Relaxed structures: Fm-3m YH2(111) on Fm-3m YPo(100)

9 cells of YH2(111) on 5 of YPo(100), with [1-21] along [001]; the film is strained by −0.8% and −4.6% in the plane and +1.1% along its normal. The learned potential PET-MAD placed the film on the substrate, for up to three pairs of terminations. DFT then relaxed up to 6 Å on each side of the interface, with the rest of the substrate held and the rest of the film rigid, and the same atoms of each slab alone.

The strained slab of Fm-3m YH2(111) alone (72 H and 36 Y atoms), relaxed in r2SCAN+rVV10:
108
Lattice="4.4584 4.4584 0 -13.375 8.9167 0 0 0 24" pbc="T T F"
H -0.979 0.977 6.557
H -3.456 3.454 6.557
H 0.012 4.444 6.557
H -5.933 5.931 6.557
H -2.465 6.921 6.557
H -8.409 8.407 6.557
H -4.942 9.398 6.557
H -10.886 10.884 6.557
H -7.419 11.875 6.557
Y 0.493 2.449 7.542
Y -5.451 3.935 7.542
Y -1.983 4.926 7.542
Y 1.484 5.917 7.542
Y -7.928 6.412 7.542
Y -4.46 7.403 7.542
Y -10.405 8.889 7.542
Y -6.937 9.88 7.542
Y -9.414 12.356 7.542
H -1.51 2.923 8.221
H 1.958 3.913 8.221
H -3.986 5.399 8.221
H -0.519 6.39 8.221
H -9.931 6.886 8.221
H -6.463 7.876 8.221
H -2.996 8.867 8.221
H -12.408 9.362 8.221
H -8.94 10.353 8.221
H 0.478 2.432 9.699
H -5.466 3.918 9.699
H -1.999 4.909 9.699
H 1.469 5.9 9.699
H -7.943 6.395 9.699
H -4.476 7.386 9.699
H -10.42 8.872 9.699
H -6.952 9.863 9.699
H -9.429 12.34 9.699
Y -1.524 2.907 10.493
Y 1.943 3.898 10.494
Y -4.001 5.384 10.493
Y -0.533 6.375 10.493
Y -9.945 6.87 10.493
Y -6.478 7.861 10.493
Y -3.01 8.852 10.494
Y -12.422 9.347 10.493
Y -8.955 10.338 10.494
H -1.049 0.907 11.29
H -3.526 3.383 11.29
H -0.058 4.374 11.29
H -6.003 5.86 11.29
H -2.535 6.851 11.29
H -8.479 8.337 11.29
H -5.012 9.328 11.29
H -10.956 10.814 11.29
H -7.489 11.805 11.29
H -1.531 2.904 12.726
H 1.937 3.895 12.726
H -4.007 5.381 12.726
H -0.54 6.371 12.726
H -9.952 6.867 12.726
H -6.484 7.857 12.726
H -3.017 8.848 12.726
H -12.429 9.344 12.726
H -8.961 10.334 12.726
Y -1.055 0.901 13.508
Y -3.532 3.378 13.508
Y -0.064 4.369 13.508
Y -6.009 5.855 13.508
Y -2.541 6.846 13.508
Y -8.486 8.332 13.508
Y -5.018 9.323 13.508
Y -10.962 10.809 13.508
Y -7.495 11.799 13.508
H 0.415 2.372 14.318
H -5.529 3.858 14.318
H -2.061 4.849 14.318
H 1.406 5.84 14.318
H -8.006 6.335 14.318
H -4.538 7.326 14.318
H -10.483 8.812 14.318
H -7.015 9.803 14.318
H -9.492 12.279 14.318
H -1.063 0.892 15.784
H -3.54 3.369 15.784
H -0.072 4.36 15.784
H -6.017 5.846 15.784
H -2.549 6.837 15.784
H -8.494 8.323 15.784
H -5.026 9.314 15.784
H -10.971 10.8 15.784
H -7.503 11.791 15.784
Y 0.408 2.358 16.508
Y -5.537 3.845 16.508
Y -2.069 4.835 16.508
Y 1.398 5.826 16.508
Y -8.014 6.321 16.508
Y -4.546 7.312 16.508
Y -10.491 8.798 16.508
Y -7.023 9.789 16.508
Y -9.5 12.266 16.508
H -1.585 2.844 17.474
H 1.883 3.835 17.474
H -4.062 5.321 17.474
H -0.594 6.311 17.474
H -10.006 6.807 17.474
H -6.538 7.798 17.474
H -3.071 8.788 17.474
H -12.483 9.284 17.474
H -9.015 10.274 17.474
